Relaxed structures: Fm-3m Co(110) on Pm-3m SrZrO3(110)

3 cells of Co(110) on 1 of SrZrO3(110), with [1-1-2] along [001]; the film is strained by −3.5% and −3.5% in the plane and +3.8% along its normal. The learned potential PET-MAD placed the film on the substrate, for up to three pairs of terminations. DFT then relaxed up to 6 Å on each side of the interface, with the rest of the substrate held and the rest of the film rigid, and the same atoms of each slab alone.

The interface (Co30O21Sr7Zr7), relaxed in r2SCAN+rVV10:
65
Lattice="4.1398 0 0 0 5.8546 0 0 0 46.08" pbc="T T F"
O 2.075 4.827 6.962
O 0.002 2.68 7.67
Sr 0.002 0.119 7.819
Zr 2.072 3.133 7.873
O 2.071 1.164 9.033
O 2.069 4.005 9.633
Zr 2.07 0.033 10.711
O 0.001 5.761 10.752
Sr 0 3.079 10.917
O 2.07 1.464 12.227
O 2.07 4.391 12.227
Sr 0 0 13.691
O 0 2.927 13.691
Zr 2.07 2.927 13.691
O 2.07 1.464 15.154
O 2.07 4.391 15.154
O 0 0 16.618
Zr 2.07 0 16.618
Sr 0 2.927 16.618
O 2.07 1.464 18.082
O 2.07 4.391 18.082
Sr 0 0 19.545
O 0 2.927 19.545
Zr 2.07 2.927 19.545
O 2.07 1.464 21.009
O 2.07 4.391 21.009
Zr 2.057 0.002 22.478
Sr 4.125 2.989 22.451
O 4.127 5.847 22.483
O 2.067 4.124 23.709
O 2.029 1.317 24.098
Sr 4.12 0.082 25.154
O 4.101 2.776 25.404
Zr 2.034 3.015 25.457
O 1.993 4.973 26.228
Co 3.999 2.36 27.509
Co 2.482 0.471 27.677
Co 1.218 4.323 27.847
Co 1.891 2.367 28.849
Co 0.391 0.46 28.877
Co 3.294 4.305 28.957
Co 2.512 0.421 30.178
Co 3.941 2.372 30.187
Co 1.176 4.327 30.24
Co 0.459 0.425 31.458
Co 1.861 2.367 31.459
Co 3.236 4.323 31.458
Co 2.536 0.421 32.728
Co 3.923 2.373 32.727
Co 1.16 4.323 32.737
Co 0.469 0.42 33.993
Co 1.849 2.372 33.993
Co 3.229 4.324 33.993
Co 2.539 0.42 35.279
Co 3.919 2.372 35.279
Co 1.159 4.324 35.279
Co 0.469 0.42 36.564
Co 1.849 2.372 36.564
Co 3.229 4.324 36.564
Co 2.539 0.42 37.85
Co 3.919 2.372 37.85
Co 1.159 4.324 37.85
Co 0.469 0.42 39.136
Co 1.849 2.372 39.136
Co 3.229 4.324 39.136

The strained slab of Fm-3m Co(110) alone (Co30), relaxed in r2SCAN+rVV10:
30
Lattice="4.1398 0 0 0 5.8546 0 0 0 25.6" pbc="T T F"
Co 2.494 0.428 7.185
Co 3.874 2.379 7.185
Co 1.115 4.331 7.185
Co 0.423 0.426 8.321
Co 1.803 2.377 8.321
Co 3.183 4.329 8.321
Co 2.494 0.426 9.612
Co 3.873 2.378 9.612
Co 1.114 4.329 9.612
Co 0.424 0.426 10.892
Co 1.803 2.378 10.892
Co 3.183 4.329 10.892
Co 2.494 0.426 12.179
Co 3.873 2.378 12.179
Co 1.114 4.329 12.179
Co 0.424 0.426 13.443
Co 1.804 2.378 13.443
Co 3.184 4.33 13.443
Co 2.494 0.426 14.729
Co 3.874 2.378 14.729
Co 1.114 4.33 14.729
Co 0.424 0.426 16.014
Co 1.804 2.378 16.014
Co 3.184 4.33 16.014
Co 2.494 0.426 17.3
Co 3.874 2.378 17.3
Co 1.114 4.33 17.3
Co 0.424 0.426 18.586
Co 1.804 2.378 18.586
Co 3.184 4.33 18.586
